Relaxed point defects in LiTa3O8 (P21/c)

Each is one defect in a periodic cell, named by the atoms that it adds and removes. Nearby atoms may have rearranged, and its site needn't be the most stable one. Unless it was free, the lattice is the bulk crystal's, which may come from another functional.

Re in place of one Ta atom (Li8O64ReTa23, charge +2), loosely relaxed in r2SCAN:
96
Lattice="7.4633 -5.0443 0.0059 7.4633 5.0443 0.0059 2.9227 0 14.5844" pbc="T T T"
O 2.46 -0.513 0.563
O 9.911 -0.519 0.598
O 6.13 -2.178 0.718
O 6.146 2.867 0.704
Li 8.857 -3.777 1.111
Ta 5.24 1.228 1.114
Li 8.861 1.245 1.131
Ta 12.667 1.232 1.124
O 14.487 0.358 1.437
O 7.024 0.34 1.468
O 3.573 2.132 1.49
O 11.018 2.146 1.501
O 8.511 -2.028 2.27
O 4.698 -0.406 2.263
O 12.157 -0.409 2.259
O 8.503 3.034 2.269
Ta 6.803 3.772 2.334
Ta 2.94 -1.251 2.351
Ta 6.801 -1.319 2.363
Ta 10.418 -1.32 2.428
O 5.821 2.109 3.147
O 5.84 -2.957 3.179
O 9.588 0.328 3.225
O 2.133 0.352 3.197
O 10.511 -2.171 4.137
O 10.512 2.887 4.11
O 6.814 -0.458 4.186
O 14.26 -0.445 4.166
Ta 5.873 1.244 4.841
Ta 9.744 1.321 4.814
Ta 9.753 -3.835 4.894
Ta 13.314 1.157 4.904
O 4.163 0.505 5.036
O 7.95 -2.885 5.085
O 11.594 0.485 5.063
O 7.93 2.037 5.073
O 8.953 -0.479 5.806
O 9.085 4.649 5.81
O 5.692 -2.18 5.867
O 5.653 2.794 5.9
Re 7.405 -1.309 6.13
Li 3.761 -1.267 6.192
Li 11.33 -1.343 6.212
Ta 7.427 3.744 6.198
O 6.525 0.2 6.599
O 13.979 0.333 6.602
O 10.201 -3.058 6.736
O 10.163 1.931 6.711
O 7.691 -1.975 7.718
O 7.68 3.035 7.884
O 11.334 -0.355 8.004
O 3.887 -0.35 7.99
Ta 10.441 -3.761 8.45
Ta 10.422 1.265 8.443
Li 14.026 1.204 8.515
Li 6.638 1.318 8.578
O 12.231 -2.856 8.742
O 12.223 2.18 8.703
O 8.763 -4.659 8.768
O 8.747 0.358 8.764
O 9.876 -2.112 9.544
O 6.292 -0.549 9.507
Ta 4.551 -1.234 9.645
O 13.724 -0.513 9.566
O 9.911 2.931 9.553
Ta 12.012 -1.221 9.68
Ta 8.179 3.833 9.74
Ta 8.18 -1.174 9.838
O 7.315 -2.87 10.428
O 3.595 0.428 10.422
O 11.029 0.438 10.431
O 7.327 2.166 10.465
O 15.734 -0.346 11.427
O 12.017 2.965 11.441
O 12 -2.078 11.451
O 8.304 -0.341 11.468
Ta 14.874 1.312 12.139
Ta 11.033 -3.732 12.202
Ta 11.035 1.317 12.209
Ta 7.406 1.374 12.189
O 9.322 -3.021 12.305
O 5.702 0.422 12.311
O 13.141 0.42 12.325
O 9.327 2.037 12.328
O 6.82 -2.128 13.089
O 14.275 -2.107 13.128
O 3.364 -0.32 13.141
O 10.809 -0.313 13.165
Ta 5.149 -1.228 13.415
Li 8.964 -1.232 13.428
Li 8.986 3.839 13.415
Ta 12.579 -1.208 13.47
O 11.701 -2.855 13.875
O 11.708 2.194 13.871
O 7.913 0.527 14.01
O 15.363 0.545 14.008

Re in place of one Ta atom (Li8O64ReTa23, atomic moments summing to 1.9 μB), loosely relaxed in r2SCAN:
96
Lattice="7.4633 -5.0443 0.0059 7.4633 5.0443 0.0059 2.9227 0 14.5844" pbc="T T T"
O 2.461 -0.521 0.575
O 9.96 -0.517 0.59
O 6.128 -2.2 0.716
O 6.153 2.848 0.696
Ta 5.253 1.224 1.137
Ta 12.667 1.208 1.15
Li 8.871 -3.81 1.169
Li 8.859 1.255 1.156
O 7.03 0.317 1.437
O 14.478 0.327 1.443
O 11.012 2.128 1.485
O 3.584 2.162 1.486
O 12.18 -0.455 2.25
O 8.503 -2.041 2.283
O 4.691 -0.421 2.254
O 8.504 3.026 2.266
Ta 2.942 -1.305 2.431
Ta 6.794 -1.327 2.376
Re 10.381 -1.318 2.396
Ta 6.781 3.744 2.379
O 5.845 2.073 3.14
O 5.83 -2.971 3.151
O 9.626 0.307 3.186
O 2.137 0.353 3.171
O 10.492 -2.161 4.08
O 10.521 2.857 4.116
O 6.806 -0.445 4.153
O 14.276 -0.441 4.165
Ta 9.701 -3.82 4.869
Ta 5.862 1.217 4.918
Ta 9.703 1.202 4.869
Ta 13.314 1.21 4.932
O 7.951 -2.946 5.049
O 4.141 0.521 5.026
O 7.958 2.093 5.039
O 11.608 0.494 5.053
O 9.091 -0.402 5.809
O 9.085 4.654 5.799
O 5.623 -2.195 5.867
O 5.632 2.851 5.86
Li 3.79 -1.305 6.151
Ta 7.415 -1.294 6.162
Li 11.264 -1.267 6.177
Ta 7.424 3.752 6.161
O 6.515 0.338 6.592
O 13.981 0.336 6.604
O 10.196 -3.042 6.717
O 10.193 1.987 6.716
O 7.659 -1.99 7.872
O 7.666 3.055 7.871
O 3.871 -0.335 7.996
O 11.337 -0.334 8.006
Ta 10.431 -3.747 8.427
Li 6.609 1.292 8.444
Ta 10.43 1.297 8.429
Li 14.07 1.294 8.446
O 12.224 -2.846 8.733
O 12.222 2.2 8.732
O 8.764 -4.647 8.772
O 8.762 0.396 8.773
O 9.896 -2.097 9.553
O 6.246 -0.493 9.553
O 13.71 -0.494 9.558
O 9.894 2.947 9.553
Ta 4.536 -1.209 9.666
Ta 8.154 -1.209 9.722
Ta 12.001 -1.212 9.674
Ta 8.154 3.837 9.722
O 3.576 0.448 10.434
O 11.038 0.443 10.442
O 7.323 -2.858 10.474
O 7.323 2.187 10.478
O 8.258 -0.336 11.406
O 15.722 -0.335 11.412
O 12.004 2.966 11.448
O 12.01 -2.073 11.456
Ta 11.045 -3.731 12.223
Ta 7.428 1.311 12.162
Ta 11.044 1.311 12.219
Ta 14.892 1.316 12.167
O 9.335 -3.014 12.334
O 5.685 0.426 12.329
O 13.149 0.426 12.336
O 9.335 2.027 12.33
O 6.818 -2.124 13.107
O 14.281 -2.128 13.12
O 3.356 -0.323 13.15
O 10.825 -0.321 13.168
Li 8.975 3.814 13.444
Ta 5.15 -1.223 13.456
Li 8.973 -1.235 13.46
Ta 12.618 -1.222 13.463
O 11.711 -2.854 13.89
O 11.708 2.189 13.885
O 7.917 0.529 14.011
O 15.375 0.529 14.013

Re in place of one Ta atom (Li8O64ReTa23, charge -2, atomic moments summing to 1.9 μB), loosely relaxed in r2SCAN:
96
Lattice="7.4633 -5.0443 0.0059 7.4633 5.0443 0.0059 2.9227 0 14.5844" pbc="T T T"
O 6.136 -2.243 0.634
O 2.455 -0.531 0.573
O 9.949 -0.532 0.574
O 6.145 2.856 0.697
Ta 12.702 1.169 1.143
Li 8.874 -3.851 1.179
Ta 5.239 1.244 1.168
Li 8.911 1.216 1.184
O 7.051 0.299 1.367
O 14.475 0.281 1.441
O 3.563 2.114 1.476
O 11.05 2.115 1.487
O 8.527 -2.068 2.21
O 4.719 -0.457 2.217
Ta 6.81 -1.349 2.261
O 12.163 -0.46 2.268
O 8.529 3.004 2.261
Ta 2.962 -1.323 2.448
Ta 6.793 3.671 2.429
Ta 10.408 -1.323 2.46
O 5.861 -2.983 3.111
O 5.873 2.046 3.131
O 2.158 0.337 3.184
O 9.614 0.331 3.166
O 6.842 -0.502 4.02
O 10.516 -2.175 4.131
O 10.531 2.877 4.12
O 14.297 -0.435 4.152
Ta 9.685 -3.848 4.906
Ta 9.739 1.162 4.91
Ta 13.357 1.259 4.944
O 11.641 0.493 5.043
O 7.98 2.093 5.033
O 7.953 -2.987 5.064
O 4.167 0.496 5.074
Ta 5.97 1.021 5.069
O 9.022 -0.308 5.804
O 5.657 2.847 5.843
O 9.089 4.638 5.82
O 5.503 -2.191 5.86
Re 7.245 -1.157 5.959
Li 11.353 -1.354 6.117
Li 3.695 -1.25 6.126
Ta 7.374 3.705 6.144
O 13.982 0.334 6.593
O 10.212 -3.036 6.734
O 10.211 2.017 6.742
O 6.484 0.493 6.856
O 7.616 -1.852 7.832
O 7.669 3.083 7.888
O 3.854 -0.333 8.017
O 11.346 -0.325 8.005
Ta 10.425 -3.736 8.435
Ta 10.441 1.308 8.441
Li 14.051 1.307 8.362
Li 6.631 1.331 8.564
O 8.754 -4.626 8.782
O 12.225 -2.842 8.754
O 8.785 0.439 8.812
O 12.236 2.21 8.759
O 9.908 -2.086 9.55
Ta 8.104 -1.252 9.541
O 6.208 -0.453 9.624
O 13.697 -0.487 9.567
O 9.893 2.962 9.565
Ta 4.524 -1.197 9.682
Ta 11.984 -1.209 9.678
Ta 8.142 3.838 9.717
O 7.327 -2.854 10.466
O 3.558 0.456 10.454
O 11.047 0.454 10.451
O 7.324 2.205 10.491
O 8.232 -0.327 11.362
O 15.718 -0.319 11.409
O 12.004 -2.077 11.458
O 11.993 2.968 11.468
Ta 7.462 1.226 12.137
Ta 11.045 -3.73 12.24
Ta 11.041 1.299 12.235
Ta 14.894 1.327 12.154
O 9.332 -3.011 12.341
O 5.667 0.43 12.35
O 13.152 0.431 12.338
O 9.34 2.035 12.339
O 6.813 -2.12 13.105
O 14.292 -2.131 13.108
O 3.341 -0.325 13.161
O 10.823 -0.335 13.154
Li 8.975 -1.233 13.414
Li 8.924 3.784 13.438
Ta 5.139 -1.229 13.459
Ta 12.659 -1.241 13.454
O 11.71 -2.855 13.896
O 11.712 2.176 13.901
O 7.923 0.542 14.015
O 15.368 0.509 14.003

Re in place of one Ta atom (Li8O64ReTa23, charge -4), loosely relaxed in r2SCAN:
96
Lattice="7.4633 -5.0443 0.0059 7.4633 5.0443 0.0059 2.9227 0 14.5844" pbc="T T T"
O 6.155 -2.239 0.608
O 2.457 -0.522 0.559
O 9.961 -0.513 0.559
O 6.149 2.882 0.685
Li 8.921 -3.853 1.245
Li 8.905 1.22 1.235
Ta 12.74 1.182 1.179
Ta 5.257 1.284 1.183
O 7.059 0.313 1.335
O 14.499 0.297 1.458
O 3.565 2.128 1.45
O 11.06 2.113 1.471
O 8.55 -2.055 2.205
O 4.724 -0.45 2.196
Ta 6.818 -1.334 2.25
O 12.185 -0.452 2.264
O 8.53 3.015 2.252
Ta 2.974 -1.346 2.452
Ta 10.41 -1.301 2.475
Ta 6.796 3.694 2.484
O 5.872 -2.927 3.105
O 2.182 0.346 3.139
O 9.628 0.338 3.138
O 5.88 2.05 3.092
O 6.888 -0.472 3.976
O 10.593 -2.165 4.118
O 10.503 2.888 4.11
O 14.311 -0.453 4.178
Ta 9.792 -3.891 4.875
O 8.095 -2.972 4.986
Ta 9.837 1.087 4.955
O 4.215 0.518 5.052
O 11.668 0.588 5.103
Ta 6.075 0.975 5.122
Ta 13.525 1.553 5.081
O 7.973 2.082 5.07
O 9.024 -0.355 5.749
O 9.131 4.636 5.806
Re 7.18 -1.295 5.908
O 5.671 2.828 5.897
O 5.232 -2.09 6.013
Li 11.415 -1.266 6.062
Ta 7.353 3.733 6.092
Li 3.586 -1.234 6.159
O 14.04 0.39 6.622
O 10.233 -3.036 6.741
O 10.123 2.036 6.799
O 6.447 0.398 6.883
O 7.619 -1.92 7.835
O 7.652 3.124 7.886
O 3.826 -0.332 8.044
O 11.334 -0.32 8.019
Li 14.039 1.334 8.347
Ta 10.413 -3.72 8.436
Li 6.622 1.321 8.509
Ta 10.408 1.308 8.459
O 8.753 -4.615 8.806
O 12.228 -2.847 8.773
O 8.758 0.427 8.813
O 12.217 2.199 8.791
Ta 8.073 -1.286 9.506
O 9.911 -2.084 9.563
O 6.196 -0.466 9.622
O 13.674 -0.477 9.589
O 9.877 2.962 9.583
Ta 4.505 -1.197 9.684
Ta 11.965 -1.209 9.684
Ta 8.111 3.827 9.694
O 7.328 -2.854 10.5
O 11.03 0.447 10.473
O 3.559 0.458 10.477
O 7.324 2.21 10.504
O 8.221 -0.321 11.364
O 15.704 -0.315 11.407
O 12 -2.076 11.466
O 11.982 2.966 11.476
Ta 7.476 1.203 12.155
Ta 14.905 1.31 12.179
Ta 11.047 -3.73 12.256
O 9.338 -3.002 12.349
O 13.145 0.437 12.348
Ta 11.041 1.299 12.254
O 9.345 2.043 12.342
O 5.661 0.432 12.354
O 6.803 -2.121 13.112
O 14.296 -2.116 13.11
O 3.333 -0.325 13.166
O 10.816 -0.339 13.16
Ta 5.137 -1.229 13.465
Li 8.992 -1.221 13.46
Ta 12.666 -1.243 13.461
Li 8.893 3.782 13.465
O 11.716 -2.856 13.908
O 11.708 2.175 13.914
O 15.387 0.523 14.022
O 7.933 0.554 14.012

Re in place of one Ta atom (Li8O64ReTa23, charge -3, atomic moments summing to 1 μB), loosely relaxed in r2SCAN:
96
Lattice="7.4633 -5.0443 0.0059 7.4633 5.0443 0.0059 2.9227 0 14.5844" pbc="T T T"
O 6.148 -2.236 0.63
O 2.462 -0.532 0.568
O 9.958 -0.519 0.567
O 6.146 2.877 0.702
Li 8.919 -3.858 1.24
Li 8.908 1.222 1.229
Ta 12.729 1.168 1.171
Ta 5.248 1.275 1.185
O 7.063 0.313 1.367
O 14.494 0.295 1.46
O 3.562 2.125 1.462
O 11.062 2.108 1.482
O 8.539 -2.059 2.212
O 4.724 -0.454 2.204
Ta 6.816 -1.338 2.252
O 12.177 -0.453 2.27
O 8.53 3.015 2.258
Ta 2.974 -1.349 2.453
Ta 10.41 -1.3 2.466
Ta 6.799 3.693 2.481
O 5.875 -2.945 3.125
O 2.186 0.343 3.148
O 5.882 2.049 3.117
O 9.62 0.338 3.153
O 6.818 -0.504 4.019
O 10.581 -2.159 4.121
O 10.496 2.873 4.115
O 14.298 -0.439 4.18
Ta 9.8 -3.878 4.874
O 8.091 -2.991 4.994
Ta 9.832 1.093 4.953
O 4.221 0.529 5.054
O 11.681 0.594 5.112
Ta 6.059 1.021 5.115
Ta 13.531 1.517 5.061
O 7.979 2.089 5.063
O 8.998 -0.353 5.765
O 9.13 4.64 5.805
Re 7.187 -1.313 5.913
O 5.675 2.841 5.878
O 5.28 -2.035 5.95
Li 11.413 -1.272 6.069
Ta 7.383 3.739 6.1
Li 3.596 -1.233 6.162
O 14.038 0.396 6.616
O 10.231 -3.034 6.737
O 10.135 2.032 6.79
O 6.449 0.407 6.857
O 7.607 -1.919 7.823
O 7.653 3.123 7.878
O 3.83 -0.329 8.037
O 11.337 -0.317 8.015
Ta 10.417 -3.722 8.433
Li 14.04 1.324 8.36
Li 6.616 1.319 8.505
Ta 10.417 1.309 8.458
O 8.755 -4.617 8.801
O 12.225 -2.843 8.768
O 8.76 0.424 8.806
O 12.219 2.204 8.775
Ta 8.08 -1.271 9.517
O 9.902 -2.077 9.554
O 6.196 -0.469 9.611
O 13.678 -0.479 9.583
O 9.879 2.962 9.58
Ta 4.505 -1.198 9.684
Ta 11.969 -1.207 9.683
Ta 8.118 3.834 9.7
O 7.324 -2.852 10.486
O 11.032 0.45 10.468
O 3.56 0.459 10.471
O 7.327 2.209 10.501
O 8.216 -0.327 11.349
O 15.705 -0.314 11.406
O 11.999 -2.074 11.465
O 11.986 2.967 11.473
Ta 7.472 1.214 12.149
Ta 11.044 1.299 12.25
Ta 14.904 1.318 12.169
Ta 11.048 -3.731 12.252
O 13.149 0.436 12.348
O 9.344 2.036 12.344
O 9.336 -3.006 12.351
O 5.666 0.433 12.356
O 6.81 -2.12 13.111
O 14.297 -2.124 13.109
O 3.339 -0.325 13.169
O 10.82 -0.337 13.165
Ta 5.14 -1.23 13.465
Li 8.992 -1.226 13.457
Ta 12.664 -1.242 13.458
Li 8.904 3.776 13.468
O 11.715 -2.854 13.906
O 11.711 2.176 13.913
O 15.383 0.517 14.02
O 7.938 0.554 14.019

Re in place of one Ta atom (Li8O64ReTa23, charge -1, atomic moments summing to 2.9 μB), loosely relaxed in r2SCAN:
96
Lattice="7.4633 -5.0443 0.0059 7.4633 5.0443 0.0059 2.9227 0 14.5844" pbc="T T T"
O 9.959 -0.501 0.539
O 2.461 -0.526 0.571
O 6.13 -2.196 0.718
O 6.166 2.844 0.697
Li 8.883 -3.801 1.183
Ta 5.213 1.233 1.151
Ta 12.665 1.211 1.167
Li 8.854 1.256 1.17
O 7.035 0.321 1.445
O 14.497 0.336 1.439
O 3.586 2.116 1.451
O 11.008 2.132 1.485
O 8.499 -2.032 2.278
O 4.69 -0.429 2.257
O 12.212 -0.423 2.261
O 8.502 3.036 2.273
Ta 2.934 -1.303 2.45
Ta 6.801 -1.313 2.371
Re 10.374 -1.287 2.363
Ta 6.767 3.752 2.367
O 5.841 2.069 3.14
O 5.829 -2.971 3.152
O 2.123 0.345 3.175
O 9.589 0.353 3.209
O 10.512 -2.2 4.109
O 10.532 2.871 4.131
O 6.804 -0.448 4.168
O 14.282 -0.444 4.173
Ta 9.738 -3.763 4.842
Ta 5.851 1.225 4.927
Ta 9.698 1.199 4.857
Ta 13.315 1.213 4.937
O 4.146 0.487 5.049
O 7.953 2.098 5.046
O 7.941 -2.946 5.06
O 11.604 0.498 5.057
O 9.085 -0.393 5.842
O 9.09 4.66 5.815
O 5.614 -2.198 5.874
O 5.628 2.851 5.865
Li 3.773 -1.292 6.132
Li 11.264 -1.27 6.148
Ta 7.451 3.77 6.147
Ta 7.417 -1.291 6.153
O 6.511 0.34 6.598
O 13.972 0.335 6.608
O 10.197 -3.041 6.73
O 10.195 1.999 6.734
O 7.653 -1.991 7.875
O 7.665 3.06 7.872
O 3.871 -0.341 7.996
O 11.336 -0.339 8.002
Ta 10.428 -3.755 8.427
Li 6.615 1.294 8.429
Ta 10.431 1.295 8.426
Li 14.074 1.289 8.437
O 12.226 -2.854 8.734
O 12.228 2.193 8.737
O 8.763 -4.649 8.779
O 8.763 0.394 8.777
O 9.896 -2.1 9.549
O 6.243 -0.492 9.552
O 13.706 -0.496 9.558
O 9.899 2.946 9.555
Ta 4.536 -1.214 9.665
Ta 8.15 -1.218 9.712
Ta 11.999 -1.217 9.666
Ta 8.148 3.819 9.715
O 3.577 0.44 10.436
O 11.04 0.437 10.442
O 7.329 -2.859 10.481
O 7.332 2.18 10.477
O 12.003 -2.085 11.442
O 8.256 -0.341 11.399
O 15.718 -0.337 11.406
O 12.005 2.963 11.445
Ta 11.046 -3.739 12.224
Ta 7.433 1.299 12.175
Ta 11.045 1.309 12.215
Ta 14.899 1.304 12.175
O 9.34 -3.014 12.331
O 5.683 0.421 12.328
O 13.148 0.428 12.325
O 9.338 2.03 12.327
O 6.819 -2.127 13.105
O 14.283 -2.128 13.094
O 3.354 -0.332 13.148
O 10.817 -0.326 13.151
Ta 12.616 -1.225 13.448
Ta 5.152 -1.229 13.458
Li 8.97 -1.238 13.474
Li 8.97 3.809 13.461
O 11.712 -2.861 13.884
O 11.71 2.183 13.883
O 7.92 0.525 14.002
O 15.383 0.535 14.014

Re in place of one Ta atom (Li16O128ReTa47, charge +1, atomic moments summing to 1 μB), loosely relaxed in r2SCAN:
192
Lattice="7.4633 -10.0887 0.0059 7.4633 10.0887 0.0059 2.9227 0 14.5844" pbc="T T T"
O 9.946 -5.62 0.633
O 2.466 -0.521 0.576
O 9.934 -0.527 0.586
O 9.93 4.516 0.589
O 6.148 -7.233 0.708
O 6.143 -2.184 0.708
O 6.137 2.856 0.707
O 6.135 7.905 0.699
Ta 5.238 -3.814 1.129
Li 8.846 -3.78 1.127
Li 1.399 1.224 1.141
Ta 5.241 1.22 1.131
Ta 12.697 1.228 1.136
Ta 5.23 6.292 1.127
Li 8.889 1.227 1.152
Li 8.866 6.268 1.158
O 7.035 -4.713 1.434
O 7.024 0.334 1.439
O 14.491 0.325 1.444
O 3.567 -2.915 1.48
O 11.015 -2.922 1.488
O 11.033 2.132 1.487
O 3.576 2.165 1.495
O 6.99 5.358 1.457
O 4.635 4.587 2.241
O 8.533 -7.05 2.25
O 4.713 -5.471 2.259
O 8.512 -2.022 2.263
O 4.696 -0.423 2.257
O 12.167 -0.427 2.263
O 8.524 3.009 2.262
O 8.509 8.072 2.261
Ta 6.805 -6.347 2.37
Re 10.406 -6.347 2.424
Ta 2.957 -1.316 2.421
Ta 6.801 -1.306 2.379
Ta 10.42 -1.308 2.434
Ta 14.261 -1.305 2.386
Ta 6.819 3.707 2.379
Ta 10.433 3.738 2.438
O 5.847 -2.961 3.146
O 5.839 2.082 3.15
O 9.651 -4.73 3.181
O 13.299 -2.968 3.15
O 9.592 0.34 3.186
O 2.134 0.354 3.176
O 13.318 2.082 3.151
O 9.589 5.385 3.184
O 3.01 2.905 3.987
O 6.819 -5.486 4.147
O 3.06 -2.175 4.115
O 10.531 -2.188 4.119
O 10.531 2.863 4.122
O 6.796 4.595 4.146
O 6.809 -0.44 4.154
O 14.274 -0.447 4.163
Ta 5.855 -3.833 4.92
Ta 9.709 -3.825 4.89
Ta 2.196 1.116 4.911
Ta 5.864 1.219 4.93
Ta 9.698 1.213 4.871
Ta 13.312 1.214 4.922
Ta 5.855 6.242 4.915
Ta 9.699 6.256 4.87
O 7.973 -7.997 5.032
O 7.959 -2.953 5.039
O 4.133 0.537 5.026
O 11.606 0.498 5.044
O 7.949 2.095 5.043
O 11.606 5.547 5.043
O 7.946 7.135 5.042
O 11.614 -4.563 5.051
O 9.111 -5.46 5.787
O 1.62 -0.432 5.821
O 9.093 -0.395 5.818
O 9.087 4.652 5.817
O 5.634 -2.199 5.86
O 13.072 -2.204 5.874
O 13.106 2.847 5.865
O 5.624 2.855 5.865
Li 3.791 -1.297 6.146
Ta 7.427 -6.338 6.164
Li 11.277 -6.302 6.238
Ta 7.424 -1.296 6.166
Li 11.227 -1.288 6.155
Ta 14.83 -1.329 6.187
Ta 7.425 3.749 6.175
Li 11.242 3.752 6.151
O 6.53 -4.71 6.589
O 6.512 0.332 6.594
O 13.984 0.333 6.595
O 6.514 5.379 6.59
O 10.202 -8.081 6.703
O 10.194 -3.064 6.719
O 10.188 1.993 6.721
O 10.187 7.038 6.722
O 7.671 -7.038 7.866
O 7.665 -1.998 7.87
O 7.659 3.048 7.876
O 7.646 8.083 7.878
O 11.342 -5.37 8.021
O 3.871 -0.326 7.993
O 11.335 -0.336 8.007
O 11.335 4.71 8.004
Li 6.61 -3.753 8.447
Ta 10.427 -3.743 8.446
Ta 2.964 1.302 8.417
Ta 10.428 1.295 8.429
Ta 10.427 6.337 8.429
Li 6.61 1.291 8.45
Li 14.075 1.294 8.452
Li 6.606 6.327 8.456
O 4.755 -2.845 8.723
O 12.22 -2.845 8.738
O 4.756 2.202 8.729
O 12.22 2.197 8.731
O 8.761 -4.649 8.772
O 8.757 0.395 8.776
O 16.224 0.394 8.769
O 8.756 5.438 8.776
O 6.248 -5.547 9.548
O 9.892 7.997 9.55
O 9.896 -7.139 9.555
O 9.893 -2.094 9.557
O 6.243 -0.502 9.55
O 13.71 -0.497 9.558
O 9.894 2.948 9.556
O 6.246 4.543 9.561
Ta 8.151 -6.251 9.729
Ta 11.998 -6.258 9.684
Ta 4.529 -1.214 9.663
Ta 8.148 -1.206 9.725
Ta 11.998 -1.21 9.679
Ta 15.616 -1.202 9.739
Ta 8.156 3.838 9.731
Ta 11.997 3.83 9.672
O 11.035 -4.601 10.449
O 11.038 0.444 10.442
O 3.569 0.452 10.428
O 11.038 5.489 10.441
O 7.32 -2.863 10.472
O 14.783 -2.859 10.481
O 7.316 2.182 10.476
O 14.785 2.182 10.476
O 8.263 -5.384 11.412
O 4.538 -2.075 11.442
O 8.258 -0.342 11.414
O 15.728 -0.337 11.419
O 8.26 4.703 11.417
O 12.005 -2.082 11.455
O 4.549 2.973 11.465
O 12.005 2.966 11.452
Ta 7.426 -3.728 12.157
Ta 11.047 -3.734 12.227
Ta 3.579 1.302 12.21
Ta 7.428 1.308 12.153
Ta 11.045 1.31 12.22
Ta 14.89 1.321 12.165
Ta 7.428 6.361 12.158
Ta 11.047 6.352 12.219
O 9.335 -8.066 12.334
O 9.335 -3.025 12.338
O 5.681 0.429 12.329
O 13.152 0.429 12.337
O 9.332 2.02 12.337
O 13.149 5.473 12.338
O 9.331 7.061 12.339
O 13.15 -4.622 12.352
O 6.822 -2.127 13.111
O 14.286 -2.126 13.117
O 6.82 2.913 13.118
O 14.287 2.92 13.117
O 10.831 -5.365 13.182
O 3.356 -0.325 13.153
O 10.825 -0.324 13.16
O 10.823 4.72 13.163
Li 8.97 -6.273 13.438
Li 8.969 -1.23 13.436
Li 16.429 -1.228 13.436
Li 8.968 3.815 13.437
Ta 12.615 -6.286 13.455
Ta 5.152 -1.229 13.454
Ta 12.618 -1.221 13.46
Ta 12.615 3.819 13.464
O 11.705 -7.903 13.891
O 11.71 -2.852 13.892
O 11.709 2.189 13.888
O 11.707 7.234 13.888
O 7.919 -4.517 14.014
O 7.91 0.526 14.014
O 15.381 0.527 14.018
O 7.906 5.568 14.02
